Relaxed point defects in Ag3AsO4 (P-43n)

Each is one defect in a periodic cell, named by the atoms that it adds and removes. Nearby atoms may have rearranged, and its site needn't be the most stable one. Unless it was free, the lattice is the bulk crystal's, which may come from another functional.

Ge in place of one As atom (Ag24As7GeO32, charge -1), relaxed in r2SCAN:
64
Lattice="6.1396 -6.1396 -6.1396 6.1396 6.1396 -6.1396 6.1396 -6.1396 6.1396" pbc="T T T"
O 11.232 -0.928 -11.192
Ag 12.211 -1.16 -9.223
O 14.318 -3.873 -8.16
O 8.34 1.994 -8.248
O 10.182 -2.213 -8.113
Ag 9.302 -0.08 -7.941
O 11.5 -5.048 -7.172
O 7.265 -1.051 -7.024
O 11.164 1.005 -6.913
Ag 7.255 3.087 -6.211
As 12.328 -6.104 -6.127
Ag 10.5 -3.161 -6.056
Ag 7.535 -3.109 -6.136
Ag 14.073 -3.034 -6.12
As 12.241 -0.012 -6.082
O 11.204 -7.035 -5.228
O 7.231 -5.103 -5.205
O 7.035 1.068 -5.236
O 11.404 -1.104 -5.07
O 5.208 -1.043 -5.136
Ag 9.191 -6.078 -4.979
O 13.328 -5.244 -5.044
Ag 15.379 -6.135 -4.78
Ag 9.171 -0.028 -4.385
O 14.442 -2.183 -4.098
O 10.005 2.014 -4.102
O 8.14 4.1 -4.133
O 4.25 -4.028 -3.995
O 8.329 -2.056 -4.003
O 14.326 -8.26 -3.934
O 10.319 -4.018 -3.938
As 9.127 3.141 -3.15
Ag 12.295 -7.9 -3.097
Ag 6.223 -4.389 -3.07
As 3.163 -3.106 -3.06
Ag 6.204 1.43 -3.123
Ag 12.37 -4.338 -2.975
As 9.256 -3.079 -2.989
Ag 6.186 -1.459 -3.04
Ag 12.292 -1.366 -3.035
As 3.075 2.997 -3.026
O 10.25 -8.173 -2.288
O 8.205 -4.099 -2.102
O 2.126 1.908 -2.117
O 4.052 -2.052 -2.043
O 10.157 -2.124 -1.9
Ag 3.06 -0.072 -1.736
Ag 9.197 0.09 -1.498
Ag 9.164 -6.217 -1.409
O 7.043 -7.043 -1.063
O 11.267 -5.382 -1.118
O 11.23 -11.222 -1.05
O 13.209 -1.08 -1.048
O 7.163 -1.025 -0.932
Ag 10.818 -9.202 -0.089
Ge 12.256 -12.256 -0.019
As 12.298 -6.2 -0.043
Ag 7.548 -3.099 0.042
Ag 10.481 -3.052 0.074
Ag 4.653 -3.025 0.075
O 7.156 -5.187 1.017
Ag 9.25 -6.174 1.478
O 10.219 -4.035 2.048
Ag 6.05 -4.645 3.055

Ge in place of one As atom (Ag24As7GeO32, charge +1, atomic moments summing to 2 μB), loosely relaxed in r2SCAN:
64
Lattice="6.1396 -6.1396 -6.1396 6.1396 6.1396 -6.1396 6.1396 -6.1396 6.1396" pbc="T T T"
O 11.314 -1.039 -11.219
Ag 12.275 -1.416 -9.238
O 8.338 2.053 -8.184
O 10.102 -2.103 -8.115
Ag 9.198 -0.013 -7.842
O 13.2 -1.065 -7.144
O 7.059 -1.091 -7.044
Ag 13.437 -3.065 -6.157
Ag 7.401 3.105 -6.158
Ag 7.239 -3.069 -6.07
Ag 10.326 -3.067 -6.128
As 6.162 0.034 -6.097
O 13.255 -5.081 -5.195
O 7.262 1.014 -5.213
O 7.118 -5.033 -5.122
O 11.295 -0.87 -5.102
O 5.153 -0.82 -5.022
Ag 9.252 0.025 -4.887
Ag 15.374 -6.168 -4.616
Ag 9.214 -6.097 -4.567
O 8.315 -8.2 -4.071
O 10.218 -3.99 -4.114
O 4.186 2.15 -4.007
O 8.277 -1.966 -3.892
Ag 6.201 -4.737 -3.102
Ag 12.331 -4.689 -3.075
As 3.104 -3.06 -3.069
Ag 6.192 -1.784 -3.073
Ag 6.188 1.772 -3.053
Ag 12.279 -7.61 -3.036
As 9.284 -3.036 -3.03
Ag 12.337 -1.622 -3.041
As 3.067 3.028 -3.049
O 8.259 1.978 -2.221
O 4.168 -2.111 -2.109
O 10.166 -8.263 -1.985
O 8.349 -4.074 -2.04
O 10.364 -2.133 -2.041
Ag 9.258 -6.156 -1.66
Ag 3.098 -0.044 -1.285
Ag 9.271 0.005 -1.314
O 5.277 -5.084 -1.054
O 5.138 0.872 -1.062
O 11.259 0.911 -1.147
O 11.389 -5.096 -0.995
O 1.136 -1.012 -0.985
O 7.258 -0.943 -0.977
Ag 10.357 -9.262 0
As 6.164 -6.115 -0.014
Ag 4.336 -3.059 -0.018
Ag 7.554 -3.055 -0.016
Ag 10.574 -3.051 0.046
Ge 0.019 -0.001 -0.017
As 6.174 -0.012 -0.026
O 7.224 -5.174 0.954
O 5.252 -1.017 1.002
Ag 9.232 -6.126 1.28
O 10.201 -10.167 2.018
O 4.228 -3.965 2.069
O 8.232 -2.124 2.094
O 8.212 -8.194 2.157
As 3.123 -3.087 3.048
Ag 6.183 -4.583 3.084
O 8.228 -4.192 3.987

Ge in place of one As atom (Ag24As7GeO32, charge +3), loosely relaxed in r2SCAN:
64
Lattice="6.1396 -6.1396 -6.1396 6.1396 6.1396 -6.1396 6.1396 -6.1396 6.1396" pbc="T T T"
O 11.256 -0.9 -11.147
As 9.216 -3.043 -9.205
Ag 12.303 -1.675 -9.228
O 14.338 -4.014 -8.24
O 10.316 -2.151 -8.228
Ag 9.274 0 -7.367
O 11.336 0.836 -7.285
O 7.294 -0.999 -7.146
Ag 7.25 3.085 -6.28
Ge 6.149 -6.115 -6.139
Ag 7.535 -3.091 -6.149
Ag 10.529 -3.066 -6.129
Ag 13.577 -3.067 -6.099
O 7.077 1.106 -5.302
O 13.384 -5.172 -5.237
O 5.314 -1.079 -5.187
O 7.233 -5.082 -5.13
O 11.367 -0.991 -5.097
O 11.31 -7.03 -5.048
Ag 9.243 -6.078 -4.754
Ag 15.394 -6.142 -4.829
Ag 9.144 0.019 -4.414
O 4.268 -4.019 -4.159
O 10.075 2.124 -4.178
O 8.309 -2.083 -4.119
O 14.382 -8.113 -3.99
O 10.312 -4.036 -4.024
O 8.238 -8.014 -3.911
As 9.196 -9.162 -3.075
Ag 12.32 -7.887 -3.099
Ag 6.226 -4.799 -3.122
Ag 12.346 -4.334 -3.088
As 3.199 -3.128 -3.133
As 9.232 -3.085 -3.072
Ag 6.173 -1.367 -3.102
Ag 12.348 -1.412 -3.068
Ag 6.144 1.542 -3.128
O 14.445 -4.216 -2.313
O 8.192 -4.085 -2.152
O 14.351 -10.165 -2.088
O 10.361 -8.348 -2.099
O 4.158 -2.231 -2.024
O 10.18 -2.106 -2.022
Ag 9.245 0.037 -1.499
Ag 3.073 -0.074 -1.433
Ag 9.248 -6.15 -1.178
O 11.293 -5.354 -1.177
O 13.293 -1.051 -1.036
O 7.092 -1.032 -1.013
O 5.147 0.964 -1.011
O 7.27 -7.091 -0.872
As 12.327 -6.178 -0.092
Ag 7.392 -3.055 -0.057
Ag 10.484 -9.23 -0.047
As 6.166 -6.124 0.02
Ag 4.136 -3.111 -0.018
Ag 10.409 -3.037 -0.002
As 6.145 -0.001 -0.003
O 6.989 -4.981 1.009
Ag 9.308 -6.13 1.784
O 8.417 -8.186 2.044
O 10.147 -4.034 2.012
Ag 6.105 -4.759 3.078
O 5.16 -5.081 5.048

Ge in place of one As atom (Ag24As7GeO32, atomic moments summing to 1 μB), loosely relaxed in r2SCAN:
64
Lattice="6.1396 -6.1396 -6.1396 6.1396 6.1396 -6.1396 6.1396 -6.1396 6.1396" pbc="T T T"
Ag 12.237 -1.722 -9.268
O 10.238 -2.05 -8.327
O 8.28 -4.039 -8.129
Ag 9.217 -0.013 -7.472
O 11.296 0.902 -7.215
O 11.275 -5.093 -7.076
O 7.181 5.095 -7.147
Ag 7.489 3.099 -6.207
As 12.234 -6.155 -6.118
Ag 7.911 -3.12 -6.138
Ag 10.919 -3.057 -6.117
Ag 13.872 -3.092 -6.134
O 13.338 -5.229 -5.191
O 11.316 -1.023 -5.163
O 7.144 1.076 -5.234
O 11.208 -7.029 -5.067
O 5.293 -1.021 -5.135
O 7.156 -5.185 -5.019
Ag 15.341 -6.151 -4.944
Ag 9.165 -6.092 -4.846
Ag 9.204 0.01 -4.544
O 8.278 -2.108 -4.171
O 10.075 2.154 -4.16
O 4.21 -4 -4.105
O 8.146 -8.107 -3.941
O 10.216 -4.122 -3.913
As 9.174 -9.154 -3.073
Ag 12.263 -7.924 -3.082
Ag 6.137 -4.897 -3.088
Ag 12.279 -4.389 -3.083
As 3.13 -3.114 -3.124
As 9.172 -3.066 -3.066
Ag 6.148 -1.35 -3.084
Ag 6.132 1.526 -3.085
Ag 12.301 -1.512 -3.03
O 14.36 -4.169 -2.288
O 10.238 -8.239 -2.098
O 8.093 -3.956 -2.083
O 10.119 -2.024 -2.089
O 8.226 2.082 -2.088
O 4.04 -2.169 -2.023
Ag 9.245 0.05 -1.665
Ag 3.068 -0.042 -1.532
Ag 9.215 -6.089 -1.23
O 11.379 -11.161 -1.088
O 13.283 -7.037 -1.085
O 6.955 -1.062 -1.014
O 7.245 -7.062 -0.891
O 11.211 -5.156 -0.941
Ge 12.273 -12.263 -0.014
Ag 10.733 -9.205 -0.035
As 6.146 -6.12 0.014
As 12.304 -6.118 -0.035
Ag 4.28 -3.061 -0.007
Ag 7.881 -3.045 -0.007
Ag 10.788 -3.028 0.004
O 11.146 -0.969 0.948
O 6.964 -5.03 1.045
Ag 9.208 -6.148 1.714
O 8.323 -8.197 2.039
O 10.141 -4.125 2.08
O 8.14 -2.17 2.091
Ag 6.105 -4.821 3.072
As 9.201 -3.085 3.074

Ge in place of one As atom (Ag24As7GeO32, charge +2, atomic moments summing to 1 μB), relaxed in r2SCAN:
64
Lattice="6.1396 -6.1396 -6.1396 6.1396 6.1396 -6.1396 6.1396 -6.1396 6.1396" pbc="T T T"
Ag 12.251 -1.754 -9.239
O 10.211 -1.98 -8.367
O 8.268 -4.005 -8.149
Ag 9.198 0.007 -7.456
O 11.281 0.87 -7.246
O 7.178 5.09 -7.172
O 11.263 -5.122 -7.083
Ag 7.539 3.113 -6.201
Ag 7.932 -3.119 -6.142
Ag 10.893 -3.062 -6.125
Ag 13.813 -3.086 -6.13
O 13.359 -5.224 -5.218
O 5.318 -1.041 -5.151
O 7.149 1.087 -5.233
O 11.301 -1.013 -5.145
O 11.22 -7.011 -5.023
O 7.159 -5.257 -4.971
Ag 15.354 -6.131 -4.942
Ag 9.18 -6.11 -4.85
Ag 9.177 -0.006 -4.566
O 8.268 -2.144 -4.167
O 10.097 2.15 -4.163
O 4.209 -4.028 -4.111
O 8.164 -8.097 -3.915
O 10.205 -4.163 -3.897
As 9.191 -9.17 -3.068
As 15.325 -9.183 -3.089
Ag 12.263 -7.889 -3.087
Ag 6.138 -4.923 -3.076
Ag 12.287 -4.366 -3.105
As 3.141 -3.112 -3.117
As 9.164 -3.097 -3.055
Ag 12.3 -1.489 -3.052
Ag 6.161 -1.335 -3.084
Ag 6.128 1.523 -3.075
O 14.363 -4.163 -2.28
O 10.28 -8.272 -2.083
O 8.074 -3.979 -2.066
O 10.11 -2.054 -2.067
O 8.241 2.069 -2.083
O 4.059 -2.171 -2.019
Ag 9.247 0.026 -1.701
Ag 3.062 -0.024 -1.515
O 13.251 -6.967 -1.15
Ag 9.215 -6.125 -1.218
O 11.411 -11.112 -1.066
O 6.946 -1.108 -0.992
O 7.245 -7.063 -0.861
O 11.163 -5.105 -0.882
Ag 10.651 -9.202 -0.014
As 6.132 -6.114 0.022
As 12.292 -6.096 -0.037
Ag 4.303 -3.071 -0.009
Ag 7.927 -3.07 -0.015
Ag 10.91 -3.029 0
As 6.1 -0.028 0.023
O 11.1 -1.013 0.862
O 6.92 -4.989 1.045
Ag 9.226 -6.131 1.734
O 8.346 -8.191 2.041
O 10.138 -4.076 2.056
O 8.109 -2.145 2.052
Ag 6.101 -4.824 3.086
Ge 6.138 -6.125 6.121

One interstitial H atom (Ag24As8HO32, charge +1), loosely relaxed in r2SCAN:
65
Lattice="6.1396 -6.1396 -6.1396 6.1396 6.1396 -6.1396 6.1396 -6.1396 6.1396" pbc="T T T"
Ag 12.351 -1.663 -9.235
O 10.271 -1.982 -8.416
O 8.291 -3.911 -8.04
Ag 9.18 0.001 -7.571
O 11.253 0.863 -7.242
O 11.214 -5.138 -7.066
O 7.221 5.048 -7.032
Ag 11.013 -3.095 -6.204
Ag 13.842 -3.106 -6.177
Ag 8.155 -2.687 -6.218
As 12.254 -0.031 -6.201
Ag 7.518 3.013 -6.105
H 7.792 -4.791 -5.508
O 13.32 -5.238 -5.27
O 11.288 -1.094 -5.259
O 17.363 -7.069 -5.192
O 5.236 -1.053 -5.176
O 7.12 1.002 -5.231
O 7.074 -5.269 -5.051
Ag 15.313 -6.164 -4.841
Ag 9.234 0.014 -4.619
O 8.281 -2.078 -4.133
O 10.194 2.057 -4.11
Ag 9.465 -6.249 -4.008
O 10.147 -4.137 -4.014
O 4.099 -4.043 -4.039
O 8.314 -8.158 -3.933
Ag 12.223 -4.502 -3.155
As 15.346 -9.186 -3.073
Ag 12.211 -7.474 -3.142
As 9.21 -3.052 -3.071
As 15.302 -3.114 -3.076
Ag 12.304 -1.594 -3.132
Ag 6.041 -1.239 -3.145
Ag 6.117 1.64 -3.086
Ag 6.101 -4.158 -2.954
As 9.264 3.005 -3.033
O 14.234 -4.144 -2.24
O 8.161 -3.945 -2.067
O 10.239 -2.064 -2.124
O 8.216 1.982 -2.141
O 10.292 -8.416 -1.984
O 3.939 -2.178 -1.985
Ag 9.212 -0.038 -1.659
Ag 3.077 -0.01 -1.467
O 13.191 -7 -1.16
O 7.016 -0.995 -1.19
Ag 9.187 -6.151 -1.116
O 7.219 -7.111 -0.981
O 11.141 -5.148 -0.936
As 6.123 -0.06 -0.073
As 12.265 -0.083 -0.078
Ag 10.556 -9.306 0.049
As 12.237 -6.123 -0.048
Ag 4.316 -3.173 -0.011
Ag 7.818 -3.033 -0.008
Ag 10.728 -3.073 0.06
O 5.213 -1.095 0.924
O 7.007 -5.128 0.953
Ag 9.162 -6.162 1.805
O 8.252 -8.206 2.048
O 8.149 -2.185 2.045
O 10.127 -4.165 2.138
Ag 6.259 -4.811 3.007
O 5.34 -5.152 5.023

One interstitial H atom (Ag24As8HO32, charge -1), relaxed in r2SCAN:
65
Lattice="6.1396 -6.1396 -6.1396 6.1396 6.1396 -6.1396 6.1396 -6.1396 6.1396" pbc="T T T"
Ag 12.184 -1.569 -9.327
O 14.331 -3.802 -8.162
O 10.066 -2.123 -8.201
O 8.361 2.051 -8.178
Ag 9.209 -0.042 -7.934
O 13.146 -0.973 -7.308
O 7.149 -1.139 -7.048
O 11.218 1.022 -6.956
H 9.216 -4.614 -6.154
Ag 7.761 -3.223 -6.204
As 18.308 -6.142 -6.127
Ag 10.57 -3.253 -6.082
Ag 14.038 -2.982 -6.084
As 6.152 -0.097 -6.14
As 12.229 -0.108 -6.149
Ag 7.43 3.112 -6.144
O 7.14 1.021 -5.287
O 11.265 -1.187 -5.246
O 13.266 -5.149 -5.093
O 6.862 -5.132 -5.032
O 5.229 -1.012 -5.022
Ag 9.147 -5.982 -4.742
Ag 15.367 -5.992 -4.692
Ag 9.199 -0.054 -4.364
O 8.299 -8.061 -4.096
O 4.118 -3.861 -4.064
O 10.035 2.034 -4.081
O 4.135 2.092 -4.053
O 8.326 -2.128 -4.05
O 14.226 -2.106 -3.991
O 10.341 -4.095 -3.786
Ag 12.396 -7.537 -3.16
Ag 6.327 1.303 -3.184
As 9.215 -9.096 -3.099
As 9.245 -3.082 -2.959
As 3.072 -2.982 -3.041
Ag 6.202 -1.674 -2.963
Ag 12.172 -1.407 -3.029
Ag 6.028 -4.714 -2.933
Ag 12.402 -4.41 -2.924
O 10.36 -8.193 -2.205
O 8.164 -4.062 -2.06
O 3.964 -1.906 -2.065
O 10.153 -2.049 -1.94
Ag 9.164 0.136 -1.478
Ag 9.135 -6.221 -1.425
Ag 3.123 0.162 -1.413
O 5.427 1.023 -1.155
O 11.265 0.977 -1.065
O 11.242 -5.368 -1.028
O 0.968 -0.962 -0.911
O 7.264 -1.03 -0.94
Ag 10.82 -9.18 -0.076
Ag 7.742 -3.217 0.04
Ag 10.667 -3.212 -0.021
Ag 4.855 -3.025 0.01
As 6.241 0.014 -0.043
O 11.149 -1.029 0.932
O 5.139 -0.945 0.856
O 7.148 -5.397 1.026
Ag 9.27 -6.176 1.495
O 8.277 -2.041 1.943
Ag 6.011 -4.388 2.897
As 9.175 -3.079 2.971
O 8.065 -4.097 3.777

One interstitial H atom (Ag24As8HO32, atomic moments summing to 0.9 μB), loosely relaxed in r2SCAN:
65
Lattice="6.1396 -6.1396 -6.1396 6.1396 6.1396 -6.1396 6.1396 -6.1396 6.1396" pbc="T T T"
Ag 12.151 -1.308 -9.272
O 14.366 -3.778 -8.172
O 8.344 2.056 -8.13
O 10.079 -2.205 -8.039
Ag 9.206 -0.06 -7.86
O 13.19 -0.924 -7.33
O 17.354 -5.119 -7.141
O 7.18 -1.101 -7.023
O 11.165 0.974 -6.937
H 9.466 -4.765 -6.159
As 12.232 -0.113 -6.17
As 6.175 -0.034 -6.15
Ag 7.495 -3.116 -6.088
Ag 13.992 -2.993 -6.106
Ag 7.448 3.132 -6.14
Ag 10.41 -3.266 -6.016
O 7.044 -5.154 -5.167
O 11.359 -1.262 -5.248
O 7.154 1.039 -5.24
O 17.371 -7.112 -5.148
O 13.282 -5.183 -5.102
O 5.171 -0.939 -5.091
Ag 9.156 -6.066 -5.006
Ag 15.364 -6.06 -4.65
Ag 9.276 0.012 -4.356
O 8.308 -8.002 -4.098
O 10.068 2.101 -4.092
O 14.415 -8.189 -4.03
O 4.149 -3.982 -4.001
O 14.292 -2.178 -4.032
O 8.351 -2.009 -3.973
O 4.13 2.113 -4.01
O 10.312 -4.008 -3.854
Ag 12.361 -7.802 -3.17
Ag 6.331 1.374 -3.178
As 9.222 -9.048 -3.112
Ag 12.174 -1.431 -3.09
Ag 12.393 -4.828 -3.043
Ag 6.122 -4.437 -2.983
As 3.082 -3.053 -3.026
Ag 6.196 -1.536 -3.026
As 3.051 3.024 -3.045
As 9.248 -3.04 -2.936
O 10.357 -8.139 -2.201
O 8.16 -4.059 -2.084
O 4.021 -1.961 -2.095
O 10.162 -2.1 -1.84
Ag 3.132 0.075 -1.734
Ag 9.196 -6.138 -1.503
Ag 9.138 0.123 -1.468
O 5.463 1.063 -1.161
O 11.334 -5.266 -1.072
O 13.162 -0.99 -1.031
O 7.243 -1.072 -0.901
As 6.219 0.015 -0.056
Ag 10.715 -9.143 -0.025
Ag 4.745 -3.042 -0.017
As 12.195 0.004 -0.035
Ag 7.62 -3.197 0.101
Ag 10.546 -3.185 0.078
O 5.07 -0.912 0.822
O 7.129 -5.355 1.005
Ag 9.223 -6.179 1.397
Ag 6.013 -4.583 2.98
O 8.109 -4.174 3.892

One O vacancy (Ag24As8O31), relaxed in HSE06:
63
Lattice="6.19 -6.19 -6.19 6.19 6.19 -6.19 6.19 6.19 6.19" pbc="T T T"
O 10.291 1.992 -10.184
Ag 12.301 1.814 -9.302
O 14.284 2.136 -8.417
O 10.224 -2.141 -8.331
O 10.239 4.034 -8.332
Ag 9.221 -0.019 -7.601
O 11.238 0.9 -7.037
Ag 8.005 -3.112 -6.269
Ag 7.795 3.125 -6.265
Ag 10.969 3.031 -6.209
Ag 14.069 3.058 -6.25
O 5.282 -1.078 -5.268
O 7.146 0.981 -5.258
O 11.533 5.048 -5.29
O 13.312 0.956 -5.209
O 5.294 5.164 -5.226
O 13.361 7.122 -5.234
Ag 15.505 6.115 -4.585
Ag 9.248 -0.06 -4.501
Ag 9.268 6.111 -4.376
O 8.326 -2.227 -4.286
O 14.533 3.995 -4.185
O 8.386 4.101 -4.198
O 10.154 8.094 -4.054
O 4.014 1.97 -3.972
O 10.185 2.005 -4.037
Ag 12.361 4.779 -3.159
Ag 6.145 -1.278 -3.141
Ag 12.305 1.605 -3.065
Ag 6.137 1.81 -3.135
As 9.255 3.094 -3.133
As 15.437 3.065 -3.096
Ag 6.131 4.938 -3.125
Ag 12.32 7.879 -3.132
As 15.474 9.247 -3.125
O 8.16 2.218 -2.176
O 10.239 4.049 -2.156
O 14.385 8.343 -2.195
O 14.372 2.196 -2.089
Ag 3.065 -0.059 -1.252
Ag 9.369 -0.013 -1.349
Ag 9.239 6.145 -1.278
O 7.208 -0.879 -1.142
O 7.112 5.282 -1.078
O 13.28 5.343 -1.142
O 5.112 0.922 -0.908
O 11.354 0.964 -0.896
O 11.238 7.208 -0.879
Ag 8 3.055 -0.053
Ag 11.128 3.065 -0.059
As 6.219 -0.037 -0.042
Ag 4.912 3.049 -0.045
As 6.153 6.148 0.029
As 12.338 6.219 -0.037
Ag 11.031 9.369 -0.013
As 0.132 0.132 0.132
O 5.311 5.048 1.018
Ag 9.245 6.137 1.81
O 8.408 4.014 1.97
As 3.01 3.01 3.01
Ag 6.177 4.841 3.179
O 3.976 3.976 3.976
O 7.154 5.294 5.164
